Relaxed structures from a DFT study of interstitial C at the Si core of the basal 30° Shockley partial in SiC (P63mc)

They can include metastable forms and reference structures, such as a clean host or a free molecule. Learned potentials proposed many of the starting structures, and made any amorphous part.

The defect in the perfect supercell (C449Si448, charge -1, net moment 1 μB), relaxed in r2SCAN:
897
Lattice="18.6574 -20.1532 -1.5388 18.6574 20.1532 1.5388 0 0 12.3107" pbc="T T T"
Si 15.945 -15.061 0.028
Si 21.333 -15.124 -0.007
C 15.962 -13.189 0.003
C 21.326 -13.235 -0.001
Si 14.199 -12.577 -0.001
Si 19.529 -12.63 -0.027
Si 24.878 -12.6 0
C 14.203 -10.686 0
C 19.546 -10.713 -0.002
C 24.879 -10.703 0
Si 10.657 -10.076 0
Si 15.992 -10.082 -0.004
Si 21.318 -10.089 -0.001
Si 26.654 -10.08 0
C 10.66 -8.187 0
C 15.991 -8.188 -0.001
C 21.323 -8.194 0
C 26.655 -8.19 0
Si 7.109 -7.561 0
Si 12.438 -7.555 0.001
Si 17.77 -7.562 -0.001
Si 23.098 -7.563 0
Si 28.43 -7.559 0
C 7.113 -5.667 0
C 12.44 -5.661 0.001
C 17.77 -5.664 0
C 23.1 -5.666 0
C 28.431 -5.664 0
Si 5.337 -5.045 0
Si 10.664 -5.039 0
Si 15.994 -5.041 0
Si 21.323 -5.044 0
Si 26.653 -5.041 0
Si 31.985 -5.038 0
C 5.342 -3.157 0
C 10.667 -3.151 0
C 15.995 -3.152 0
C 21.323 -3.153 0
C 26.652 -3.153 0
C 31.983 -3.152 0
Si 3.564 -2.531 0
Si 8.891 -2.521 0
Si 14.219 -2.521 0
Si 19.547 -2.523 0
Si 24.875 -2.522 0
Si 30.207 -2.518 0
C 3.571 -0.635 0
C 8.894 -0.626 0
C 14.22 -0.626 0
C 19.546 -0.627 0
C 24.872 -0.627 0
C 30.201 -0.624 0
C 35.558 -0.609 0
Si 5.346 -0.002 0
Si 10.669 -0.002 0
Si 15.995 -0.003 0
Si 21.322 -0.004 0
Si 26.648 -0.002 0
Si 31.98 0.006 0
Si 17.583 -17.488 0.114
C 17.674 -15.623 0.134
C 18.642 -18.253 1.504
Si 20.438 -17.625 1.52
C 20.426 -15.73 1.534
C 13.311 -13.217 1.54
C 23.994 -13.227 1.541
Si 16.877 -12.588 1.538
Si 22.208 -12.602 1.535
C 11.543 -10.697 1.54
C 16.878 -10.693 1.54
C 22.213 -10.704 1.539
Si 13.322 -10.072 1.54
Si 18.66 -10.084 1.534
Si 23.987 -10.082 1.538
C 7.996 -8.191 1.539
C 13.324 -8.184 1.54
C 18.658 -8.19 1.538
C 23.989 -8.191 1.539
C 29.32 -8.189 1.539
Si 9.773 -7.558 1.539
Si 15.104 -7.559 1.538
Si 20.434 -7.562 1.538
Si 25.765 -7.56 1.539
C 9.776 -5.664 1.539
C 15.105 -5.662 1.539
C 20.435 -5.665 1.539
C 25.765 -5.665 1.539
C 31.096 -5.663 1.539
Si 8 -5.041 1.539
Si 13.329 -5.04 1.539
Si 18.659 -5.043 1.538
Si 23.988 -5.043 1.538
Si 29.319 -5.039 1.539
C 8.004 -3.153 1.539
C 13.331 -3.151 1.539
C 18.659 -3.152 1.539
C 23.987 -3.153 1.539
C 29.317 -3.151 1.539
Si 6.227 -2.523 1.54
Si 11.555 -2.52 1.539
Si 16.883 -2.522 1.539
Si 22.211 -2.523 1.539
Si 27.54 -2.521 1.539
Si 32.873 -2.516 1.538
C 6.233 -0.629 1.541
C 11.557 -0.626 1.539
C 16.883 -0.626 1.539
C 22.209 -0.627 1.539
C 27.536 -0.626 1.539
C 32.869 -0.624 1.537
Si 8.007 -0.002 1.54
Si 13.332 -0.002 1.539
Si 18.658 -0.004 1.539
Si 23.985 -0.003 1.539
Si 29.313 0 1.539
Si 34.65 0.011 1.544
C 8.017 1.886 1.542
C 13.334 1.887 1.539
C 18.658 1.885 1.539
C 23.982 1.885 1.539
C 29.301 1.888 1.54
Si 9.787 2.518 1.54
Si 15.108 2.518 1.539
Si 20.433 2.516 1.539
Si 25.757 2.517 1.539
Si 31.076 2.523 1.541
C 4.469 4.411 1.548
C 9.784 4.413 1.54
C 15.108 4.412 1.539
C 20.433 4.411 1.539
C 25.757 4.412 1.539
C 31.079 4.418 1.54
Si 8.005 5.036 1.54
Si 13.331 5.037 1.539
Si 18.657 5.035 1.539
Si 23.983 5.035 1.539
Si 29.308 5.04 1.539
C 8.002 6.925 1.539
C 13.33 6.926 1.539
C 18.656 6.924 1.539
C 23.983 6.924 1.539
C 29.308 6.929 1.54
Si 11.552 7.557 1.539
Si 16.88 7.556 1.539
Si 22.208 7.554 1.539
Si 27.535 7.557 1.539
C 16.88 9.45 1.539
C 22.209 9.448 1.539
C 11.552 9.451 1.539
C 27.536 9.452 1.539
Si 13.327 10.076 1.539
Si 18.657 10.073 1.539
Si 23.987 10.072 1.539
C 13.328 11.964 1.539
C 18.658 11.959 1.539
C 23.99 11.958 1.539
Si 15.104 12.595 1.539
Si 20.436 12.589 1.539
C 15.104 14.489 1.539
C 20.439 14.48 1.539
Si 18.66 15.107 1.539
C 18.669 16.993 1.539
Si 16.886 17.637 1.539
Si 18.744 19.998 1.538
C 15.058 -15.731 1.556
Si 18.643 -15.067 1.572
C 18.662 -13.194 1.555
C 0.933 -0.7 1.578
Si 2.697 -0.018 1.556
C 2.782 1.867 1.598
C 34.553 1.886 1.582
Si 4.512 2.517 1.568
Si 17.769 -17.626 3.077
C 17.762 -15.732 3.095
Si 15.98 -15.112 3.079
Si 21.321 -15.117 3.073
C 15.986 -13.221 3.078
C 21.326 -13.225 3.079
Si 14.209 -12.593 3.077
Si 19.55 -12.581 3.08
Si 24.879 -12.598 3.078
C 14.211 -10.697 3.078
C 19.55 -10.689 3.082
C 24.88 -10.702 3.078
Si 10.658 -10.076 3.079
Si 15.992 -10.076 3.077
Si 21.325 -10.078 3.078
Si 26.654 -10.079 3.078
C 10.66 -8.188 3.078
C 15.991 -8.186 3.078
C 21.325 -8.188 3.078
C 26.655 -8.19 3.078
Si 7.109 -7.56 3.078
Si 12.438 -7.556 3.079
Si 17.77 -7.559 3.076
Si 23.1 -7.56 3.077
Si 28.431 -7.558 3.078
C 7.113 -5.667 3.078
C 12.44 -5.662 3.078
C 17.77 -5.663 3.077
C 23.101 -5.664 3.078
C 28.431 -5.664 3.078
Si 5.336 -5.044 3.078
Si 10.665 -5.04 3.078
Si 15.994 -5.041 3.077
Si 21.323 -5.043 3.077
Si 26.653 -5.041 3.078
Si 31.985 -5.037 3.078
C 5.342 -3.158 3.08
C 10.667 -3.151 3.078
C 15.995 -3.151 3.078
C 21.323 -3.153 3.078
C 26.652 -3.152 3.078
C 31.984 -3.15 3.078
Si 3.566 -2.529 3.083
Si 8.891 -2.521 3.078
Si 14.219 -2.521 3.078
Si 19.547 -2.523 3.077
Si 24.875 -2.522 3.078
Si 30.205 -2.519 3.078
C 3.58 -0.64 3.091
C 8.895 -0.627 3.079
C 14.22 -0.626 3.077
C 19.546 -0.627 3.078
C 24.872 -0.627 3.078
C 30.199 -0.626 3.078
C 35.54 -0.624 3.077
Si 0.004 0.003 3.059
Si 5.351 -0.005 3.086
Si 10.67 -0.002 3.078
Si 15.996 -0.003 3.078
Si 21.321 -0.004 3.078
Si 26.648 -0.002 3.078
Si 31.976 0.002 3.078
C 5.38 1.882 3.101
C 10.674 1.887 3.079
C 15.996 1.886 3.077
C 21.32 1.885 3.078
C 26.642 1.886 3.078
C 31.939 1.888 3.093
Si 7.138 2.518 3.09
Si 12.447 2.518 3.078
Si 17.771 2.517 3.078
Si 23.095 2.516 3.077
Si 28.417 2.519 3.079
Si 33.701 2.526 3.103
C 7.125 4.413 3.082
C 12.446 4.413 3.078
C 17.77 4.412 3.078
C 23.094 4.411 3.077
C 28.418 4.414 3.078
Si 5.343 5.037 3.081
Si 10.668 5.037 3.079
Si 15.995 5.036 3.078
Si 21.32 5.035 3.078
Si 26.645 5.037 3.078
Si 31.957 5.045 3.087
C 10.666 6.926 3.078
C 15.993 6.925 3.078
C 21.32 6.923 3.078
C 26.645 6.926 3.078
Si 8.887 7.556 3.078
Si 14.217 7.557 3.078
Si 19.544 7.555 3.078
Si 24.871 7.555 3.078
Si 30.197 7.561 3.079
C 19.545 9.448 3.078
C 24.873 9.449 3.078
C 8.887 9.451 3.078
C 14.216 9.451 3.078
Si 10.662 10.075 3.078
Si 15.992 10.075 3.078
Si 21.322 10.072 3.078
Si 26.65 10.075 3.078
C 15.992 11.962 3.078
C 21.324 11.959 3.078
Si 12.439 12.596 3.078
Si 17.769 12.592 3.078
Si 23.103 12.588 3.078
C 17.77 14.484 3.078
C 23.109 14.479 3.078
Si 15.994 15.115 3.077
Si 21.333 15.099 3.078
C 15.994 17.003 3.077
C 21.344 16.977 3.081
Si 19.568 17.591 3.099
C 18.657 -18.265 4.617
Si 20.437 -17.634 4.616
C 15.087 -15.734 4.617
C 20.435 -15.738 4.616
Si 18.654 -15.111 4.617
C 13.318 -13.223 4.617
C 18.66 -13.218 4.617
C 23.993 -13.228 4.616
Si 16.88 -12.594 4.617
Si 22.214 -12.598 4.616
C 11.545 -10.699 4.617
C 16.88 -10.696 4.617
C 22.215 -10.701 4.617
Si 13.325 -10.076 4.617
Si 18.659 -10.072 4.617
Si 23.99 -10.08 4.617
C 7.996 -8.19 4.617
C 13.326 -8.187 4.617
C 18.657 -8.184 4.617
C 23.99 -8.189 4.617
C 29.32 -8.189 4.617
Si 9.773 -7.558 4.617
Si 15.104 -7.557 4.617
Si 20.435 -7.559 4.617
Si 25.765 -7.56 4.617
C 9.776 -5.664 4.617
C 15.105 -5.662 4.617
C 20.436 -5.663 4.617
C 25.766 -5.664 4.617
C 31.096 -5.663 4.617
Si 8 -5.041 4.617
Si 13.33 -5.039 4.617
Si 18.658 -5.042 4.617
Si 23.988 -5.042 4.616
Si 29.319 -5.039 4.617
C 8.004 -3.154 4.618
C 13.332 -3.151 4.617
C 18.659 -3.152 4.617
C 23.987 -3.153 4.616
C 29.317 -3.151 4.617
Si 6.228 -2.523 4.619
Si 11.556 -2.521 4.617
Si 16.883 -2.522 4.617
Si 22.21 -2.523 4.617
Si 27.54 -2.521 4.617
Si 32.873 -2.516 4.616
C 0.889 -0.621 4.613
C 6.236 -0.631 4.622
C 11.559 -0.626 4.616
C 16.883 -0.626 4.617
C 22.208 -0.628 4.617
C 27.535 -0.627 4.617
C 32.87 -0.621 4.616
Si 2.67 -0.001 4.615
Si 8.009 -0.003 4.62
Si 13.333 -0.002 4.616
Si 18.658 -0.003 4.617
Si 23.984 -0.004 4.617
Si 29.311 0 4.618
Si 34.65 0.007 4.615
C 2.665 1.888 4.612
C 8.02 1.885 4.625
C 13.336 1.887 4.616
C 18.658 1.886 4.617
C 23.98 1.885 4.616
C 29.295 1.888 4.622
C 34.638 1.896 4.619
Si 4.45 2.517 4.616
Si 9.789 2.518 4.621
Si 15.11 2.518 4.616
Si 20.433 2.516 4.617
Si 25.755 2.517 4.616
Si 31.067 2.522 4.625
C 4.447 4.412 4.616
C 9.784 4.413 4.619
C 15.109 4.412 4.617
C 20.433 4.411 4.617
C 25.755 4.412 4.616
C 31.069 4.418 4.623
Si 8.006 5.037 4.619
Si 13.332 5.037 4.617
Si 18.657 5.035 4.617
Si 23.982 5.035 4.616
Si 29.302 5.04 4.62
C 8.002 6.926 4.618
C 13.33 6.926 4.617
C 18.656 6.924 4.617
C 23.982 6.924 4.617
C 29.307 6.929 4.618
Si 11.553 7.557 4.617
Si 16.881 7.556 4.617
Si 22.208 7.555 4.617
Si 27.534 7.558 4.617
C 16.88 9.45 4.617
C 22.209 9.448 4.617
C 11.552 9.452 4.617
C 27.537 9.452 4.617
Si 13.327 10.076 4.617
Si 18.657 10.073 4.617
Si 23.986 10.073 4.617
C 13.328 11.964 4.617
C 18.658 11.96 4.617
C 23.989 11.96 4.618
Si 15.104 12.596 4.617
Si 20.436 12.59 4.617
C 15.104 14.49 4.617
C 20.437 14.482 4.617
Si 18.657 15.103 4.621
C 18.656 16.982 4.625
Si 16.884 17.634 4.616
C 17.762 -15.732 6.138
Si 17.769 -17.626 6.158
Si 15.98 -15.112 6.154
Si 21.321 -15.117 6.159
C 15.986 -13.221 6.155
C 21.326 -13.225 6.154
Si 14.21 -12.593 6.156
Si 19.55 -12.581 6.153
Si 24.879 -12.598 6.155
C 14.211 -10.697 6.156
C 19.55 -10.689 6.152
C 24.88 -10.702 6.155
Si 10.658 -10.076 6.155
Si 15.992 -10.076 6.156
Si 21.325 -10.078 6.155
Si 26.654 -10.079 6.155
C 10.66 -8.188 6.155
C 15.991 -8.186 6.155
C 21.325 -8.188 6.155
C 26.655 -8.19 6.156
Si 7.108 -7.559 6.155
Si 12.439 -7.556 6.155
Si 17.77 -7.559 6.157
Si 23.1 -7.56 6.156
Si 28.431 -7.558 6.156
C 7.11 -5.665 6.155
C 12.441 -5.662 6.155
C 17.77 -5.663 6.156
C 23.101 -5.664 6.155
C 28.431 -5.664 6.156
Si 5.333 -5.041 6.155
Si 10.665 -5.04 6.155
Si 15.994 -5.041 6.156
Si 21.323 -5.043 6.156
Si 26.653 -5.041 6.156
Si 31.984 -5.037 6.156
C 5.335 -3.154 6.155
C 10.669 -3.152 6.155
C 15.995 -3.151 6.156
C 21.323 -3.153 6.155
C 26.652 -3.153 6.156
C 31.984 -3.149 6.156
Si 3.557 -2.52 6.155
Si 8.893 -2.522 6.155
Si 14.219 -2.521 6.155
Si 19.547 -2.523 6.155
Si 24.875 -2.522 6.156
Si 30.206 -2.518 6.156
C 3.56 -0.626 6.155
C 8.9 -0.629 6.155
C 14.221 -0.626 6.155
C 19.546 -0.627 6.155
C 24.871 -0.628 6.155
C 30.202 -0.624 6.156
C 35.537 -0.621 6.156
Si 0.003 0.002 6.156
Si 5.338 -0.003 6.155
Si 10.673 -0.002 6.155
Si 15.996 -0.003 6.155
Si 21.321 -0.004 6.155
Si 26.647 -0.003 6.156
Si 31.98 0.004 6.156
C 5.339 1.885 6.155
C 10.68 1.886 6.155
C 15.997 1.886 6.155
C 21.319 1.885 6.155
C 26.637 1.886 6.156
C 31.969 1.892 6.156
Si 7.118 2.517 6.155
Si 12.45 2.518 6.155
Si 17.771 2.517 6.155
Si 23.095 2.516 6.155
Si 28.409 2.519 6.156
Si 33.752 2.526 6.156
C 7.115 4.412 6.155
C 12.447 4.413 6.155
C 17.771 4.412 6.155
C 23.094 4.411 6.155
C 28.41 4.414 6.156
Si 5.333 5.035 6.155
Si 10.67 5.038 6.155
Si 15.995 5.036 6.155
Si 21.32 5.035 6.155
Si 26.641 5.037 6.156
Si 31.97 5.041 6.156
C 10.667 6.927 6.155
C 15.993 6.925 6.155
C 21.319 6.923 6.155
C 26.644 6.926 6.156
Si 8.888 7.557 6.155
Si 14.217 7.557 6.155
Si 19.544 7.555 6.155
Si 24.87 7.556 6.156
Si 30.2 7.559 6.156
C 19.545 9.448 6.155
C 24.873 9.45 6.156
C 8.888 9.452 6.155
C 14.216 9.451 6.155
Si 10.663 10.076 6.155
Si 15.992 10.075 6.156
Si 21.322 10.073 6.156
Si 26.65 10.075 6.156
C 15.992 11.962 6.156
C 21.323 11.96 6.156
Si 12.439 12.596 6.156
Si 17.769 12.592 6.157
Si 23.1 12.593 6.156
C 17.768 14.483 6.159
C 23.102 14.486 6.155
Si 15.993 15.115 6.156
Si 21.324 15.111 6.156
C 15.993 17.003 6.156
C 21.326 16.997 6.157
Si 19.548 17.635 6.154
C 18.643 -18.253 7.731
Si 20.438 -17.625 7.713
C 15.059 -15.731 7.677
C 20.426 -15.73 7.698
Si 18.643 -15.067 7.661
C 13.311 -13.218 7.693
C 18.662 -13.194 7.679
C 23.994 -13.227 7.692
Si 16.877 -12.588 7.695
Si 22.208 -12.602 7.698
C 11.543 -10.697 7.694
C 16.878 -10.693 7.693
C 22.213 -10.704 7.694
Si 13.322 -10.072 7.694
Si 18.66 -10.084 7.699
Si 23.987 -10.082 7.695
C 7.996 -8.19 7.694
C 13.325 -8.184 7.693
C 18.658 -8.19 7.695
C 23.989 -8.191 7.694
C 29.32 -8.189 7.694
Si 9.773 -7.558 7.694
Si 15.105 -7.559 7.695
Si 20.434 -7.562 7.696
Si 25.765 -7.56 7.695
C 9.776 -5.664 7.694
C 15.105 -5.663 7.694
C 20.435 -5.665 7.694
C 25.765 -5.665 7.694
C 31.096 -5.663 7.694
Si 8 -5.041 7.694
Si 13.33 -5.04 7.694
Si 18.659 -5.043 7.695
Si 23.988 -5.043 7.695
Si 29.319 -5.039 7.694
C 8.004 -3.154 7.693
C 13.332 -3.151 7.694
C 18.659 -3.152 7.694
C 23.987 -3.153 7.695
C 29.317 -3.151 7.694
Si 6.228 -2.523 7.692
Si 11.556 -2.521 7.694
Si 16.883 -2.522 7.694
Si 22.21 -2.523 7.694
Si 27.54 -2.521 7.694
Si 32.873 -2.516 7.695
C 0.889 -0.621 7.698
C 6.236 -0.631 7.688
C 11.559 -0.626 7.694
C 16.883 -0.626 7.694
C 22.208 -0.628 7.694
C 27.535 -0.627 7.694
C 32.87 -0.621 7.695
Si 2.67 0 7.696
Si 8.009 -0.003 7.691
Si 13.333 -0.002 7.694
Si 18.658 -0.004 7.694
Si 23.984 -0.004 7.694
Si 29.311 0 7.694
Si 34.65 0.007 7.697
C 2.666 1.888 7.699
C 8.021 1.885 7.686
C 13.336 1.887 7.694
C 18.658 1.885 7.694
C 23.98 1.885 7.695
C 29.296 1.888 7.689
C 34.639 1.896 7.693
Si 4.45 2.517 7.695
Si 9.789 2.518 7.69
Si 15.11 2.518 7.694
Si 20.433 2.516 7.694
Si 25.755 2.517 7.695
Si 31.068 2.522 7.687
C 4.447 4.412 7.695
C 9.784 4.413 7.692
C 15.109 4.412 7.694
C 20.433 4.411 7.694
C 25.755 4.412 7.695
C 31.07 4.418 7.688
Si 8.006 5.037 7.692
Si 13.332 5.037 7.694
Si 18.657 5.035 7.694
Si 23.982 5.035 7.695
Si 29.302 5.04 7.691
C 8.002 6.926 7.693
C 13.33 6.926 7.694
C 18.656 6.924 7.694
C 23.982 6.924 7.694
C 29.307 6.929 7.693
Si 11.553 7.557 7.694
Si 16.88 7.556 7.694
Si 22.208 7.555 7.694
Si 27.534 7.558 7.694
C 16.88 9.45 7.694
C 22.209 9.448 7.694
C 11.552 9.452 7.694
C 27.537 9.452 7.694
Si 13.327 10.076 7.694
Si 18.657 10.072 7.694
Si 23.986 10.074 7.694
C 13.327 11.964 7.694
C 18.658 11.959 7.694
C 23.988 11.962 7.694
Si 15.104 12.596 7.694
Si 20.434 12.592 7.694
C 15.103 14.49 7.694
C 20.435 14.486 7.694
Si 18.658 15.114 7.694
C 18.659 17.003 7.694
Si 16.882 17.638 7.694
Si 17.584 -17.488 9.122
C 17.675 -15.624 9.1
Si 15.945 -15.062 9.205
Si 21.333 -15.124 9.24
C 15.962 -13.19 9.23
C 21.326 -13.234 9.234
Si 14.199 -12.577 9.235
Si 24.878 -12.6 9.233
C 14.203 -10.686 9.234
C 19.546 -10.713 9.235
C 24.879 -10.703 9.233
Si 10.657 -10.076 9.233
Si 15.992 -10.082 9.238
Si 21.318 -10.089 9.234
Si 26.654 -10.08 9.233
C 10.66 -8.187 9.233
C 15.991 -8.188 9.234
C 21.323 -8.194 9.233
C 26.655 -8.19 9.233
Si 7.109 -7.56 9.233
Si 12.438 -7.555 9.232
Si 17.77 -7.562 9.235
Si 23.098 -7.563 9.233
Si 28.43 -7.559 9.233
C 7.113 -5.667 9.232
C 12.44 -5.661 9.233
C 17.77 -5.665 9.233
C 23.1 -5.666 9.233
C 28.431 -5.664 9.233
Si 5.337 -5.045 9.233
Si 10.665 -5.04 9.233
Si 15.994 -5.041 9.233
Si 21.323 -5.044 9.233
Si 26.653 -5.041 9.233
Si 31.985 -5.037 9.233
C 5.343 -3.159 9.231
C 10.667 -3.151 9.233
C 15.995 -3.152 9.233
C 21.323 -3.153 9.233
C 26.652 -3.153 9.233
C 31.984 -3.15 9.233
Si 3.567 -2.529 9.228
Si 8.891 -2.521 9.232
Si 14.219 -2.521 9.233
Si 19.547 -2.523 9.233
Si 24.875 -2.522 9.233
Si 30.206 -2.519 9.233
C 3.58 -0.641 9.219
C 8.895 -0.627 9.232
C 14.22 -0.626 9.233
C 19.546 -0.627 9.233
C 24.872 -0.627 9.233
C 30.199 -0.626 9.233
C 35.54 -0.624 9.235
Si 5.351 -0.005 9.225
Si 10.67 -0.002 9.232
Si 15.996 -0.003 9.233
Si 21.321 -0.004 9.233
Si 26.648 -0.003 9.233
Si 31.976 0.002 9.233
C 5.381 1.882 9.209
C 10.674 1.887 9.231
C 15.996 1.886 9.233
C 21.32 1.885 9.233
C 26.642 1.886 9.233
C 31.939 1.888 9.218
Si 7.138 2.518 9.221
Si 12.447 2.518 9.232
Si 17.771 2.517 9.233
Si 23.095 2.516 9.233
Si 28.417 2.519 9.232
Si 33.702 2.526 9.209
C 7.125 4.413 9.228
C 12.446 4.413 9.233
C 17.77 4.412 9.233
C 23.094 4.411 9.234
C 28.418 4.414 9.233
Si 5.343 5.037 9.229
Si 10.668 5.037 9.232
Si 15.995 5.036 9.233
Si 21.32 5.035 9.233
Si 26.645 5.037 9.233
Si 31.957 5.045 9.225
C 10.666 6.926 9.233
C 15.993 6.925 9.233
C 21.32 6.923 9.233
C 26.645 6.926 9.233
Si 8.887 7.556 9.233
Si 14.216 7.557 9.233
Si 19.544 7.555 9.233
Si 24.871 7.555 9.233
Si 30.197 7.561 9.232
C 19.545 9.448 9.233
C 24.873 9.45 9.232
C 8.887 9.451 9.233
C 14.216 9.451 9.233
Si 10.662 10.075 9.233
Si 15.992 10.075 9.233
Si 21.322 10.073 9.233
Si 26.65 10.075 9.233
C 15.992 11.962 9.233
C 21.323 11.96 9.232
Si 12.439 12.596 9.233
Si 17.769 12.591 9.232
Si 23.1 12.592 9.233
C 17.768 14.483 9.23
C 23.102 14.486 9.233
Si 15.993 15.115 9.233
Si 21.324 15.111 9.233
C 15.993 17.003 9.233
C 21.326 16.997 9.232
Si 19.548 17.635 9.234
Si 19.529 -12.63 9.261
Si 0.004 0.003 9.252
C 0.934 -0.7 10.732
C 2.783 1.867 10.711
C 34.553 1.886 10.73
Si 4.512 2.517 10.742
C 19.155 -18.585 10.77
Si 20.696 -17.687 10.771
C 18.244 -17.482 10.774
C 20.513 -15.801 10.772
C 15.095 -15.719 10.772
Si 18.617 -15.475 10.772
C 18.653 -13.302 10.772
C 13.311 -13.218 10.772
C 23.994 -13.23 10.772
Si 16.902 -12.623 10.772
Si 22.209 -12.606 10.772
C 11.542 -10.697 10.772
C 16.881 -10.708 10.772
C 22.213 -10.707 10.772
Si 13.319 -10.069 10.772
Si 18.657 -10.09 10.772
Si 23.986 -10.083 10.772
C 7.996 -8.191 10.772
C 13.323 -8.181 10.772
C 18.657 -8.192 10.772
C 23.989 -8.192 10.772
C 29.32 -8.189 10.772
Si 9.773 -7.558 10.772
Si 15.104 -7.558 10.772
Si 20.433 -7.564 10.772
Si 25.764 -7.561 10.772
C 9.776 -5.663 10.772
C 15.105 -5.662 10.772
C 20.435 -5.666 10.772
C 25.765 -5.665 10.772
C 31.096 -5.663 10.772
Si 8 -5.041 10.772
Si 13.329 -5.04 10.772
Si 18.659 -5.043 10.772
Si 23.988 -5.043 10.772
Si 29.319 -5.04 10.772
C 8.004 -3.153 10.771
C 13.331 -3.151 10.772
C 18.659 -3.153 10.772
C 23.987 -3.154 10.772
C 29.317 -3.152 10.772
Si 6.227 -2.523 10.771
Si 11.555 -2.52 10.772
Si 16.883 -2.522 10.772
Si 22.211 -2.523 10.772
Si 27.54 -2.521 10.772
Si 32.873 -2.516 10.773
C 6.233 -0.629 10.77
C 11.557 -0.626 10.772
C 16.883 -0.626 10.772
C 22.209 -0.628 10.772
C 27.536 -0.626 10.772
C 32.869 -0.624 10.774
Si 2.697 -0.018 10.755
Si 8.007 -0.002 10.77
Si 13.332 -0.002 10.772
Si 18.658 -0.004 10.772
Si 23.985 -0.004 10.772
Si 29.313 0 10.772
Si 34.65 0.012 10.768
C 8.017 1.886 10.768
C 13.334 1.887 10.772
C 18.658 1.885 10.772
C 23.982 1.885 10.772
C 29.301 1.888 10.771
Si 9.787 2.518 10.771
Si 15.108 2.518 10.772
Si 20.433 2.516 10.772
Si 25.757 2.517 10.772
Si 31.076 2.523 10.77
C 4.469 4.411 10.762
C 9.784 4.413 10.771
C 15.108 4.412 10.772
C 20.433 4.411 10.772
C 25.757 4.412 10.772
C 31.079 4.418 10.771
Si 8.005 5.036 10.771
Si 13.331 5.037 10.772
Si 18.657 5.035 10.772
Si 23.983 5.035 10.772
Si 29.308 5.04 10.772
C 8.002 6.925 10.771
C 13.33 6.925 10.772
C 18.656 6.924 10.772
C 23.983 6.924 10.772
C 29.308 6.929 10.771
Si 11.552 7.557 10.772
Si 16.88 7.556 10.772
Si 22.208 7.555 10.772
Si 27.535 7.557 10.772
C 16.88 9.45 10.772
C 22.209 9.448 10.772
C 11.552 9.452 10.772
C 27.536 9.452 10.771
Si 13.327 10.076 10.772
Si 18.657 10.073 10.772
Si 23.986 10.073 10.771
C 13.328 11.964 10.772
C 18.658 11.96 10.771
C 23.989 11.96 10.771
Si 15.104 12.596 10.772
Si 20.436 12.59 10.771
C 15.104 14.49 10.772
C 20.437 14.482 10.771
Si 18.657 15.103 10.767
C 18.656 16.982 10.763
Si 16.885 17.634 10.773
C 5.367 1.886 12.311
C 10.674 1.887 12.311
C 15.996 1.886 12.311
C 21.32 1.885 12.311
C 26.643 1.886 12.311
C 31.959 1.894 12.311
Si 7.133 2.517 12.311
Si 12.447 2.518 12.311
Si 17.771 2.517 12.311
Si 23.096 2.516 12.311
Si 28.418 2.519 12.311
Si 33.739 2.534 12.311
C 7.124 4.412 12.311
C 12.446 4.413 12.311
C 17.77 4.412 12.311
C 23.095 4.411 12.311
C 28.418 4.414 12.311
Si 5.341 5.033 12.311
Si 10.668 5.037 12.311
Si 15.994 5.036 12.311
Si 21.32 5.035 12.311
Si 26.645 5.037 12.311
Si 31.973 5.044 12.311
C 10.666 6.926 12.311
C 15.993 6.925 12.311
C 21.32 6.923 12.311
C 26.646 6.926 12.311
Si 8.887 7.556 12.311
Si 14.216 7.557 12.311
Si 19.544 7.555 12.311
Si 24.872 7.555 12.311
Si 30.197 7.561 12.311
C 19.545 9.448 12.311
C 24.873 9.449 12.31
C 8.887 9.451 12.311
C 14.216 9.451 12.311
Si 10.662 10.075 12.311
Si 15.992 10.075 12.311
Si 21.322 10.072 12.311
Si 26.651 10.075 12.311
C 15.992 11.962 12.311
C 21.324 11.959 12.31
Si 12.439 12.596 12.311
Si 17.769 12.592 12.311
Si 23.103 12.588 12.311
C 17.77 14.484 12.31
C 23.109 14.479 12.31
Si 15.994 15.115 12.311
Si 21.333 15.099 12.31
C 15.994 17.003 12.312
C 21.344 16.977 12.307
Si 19.568 17.591 12.29
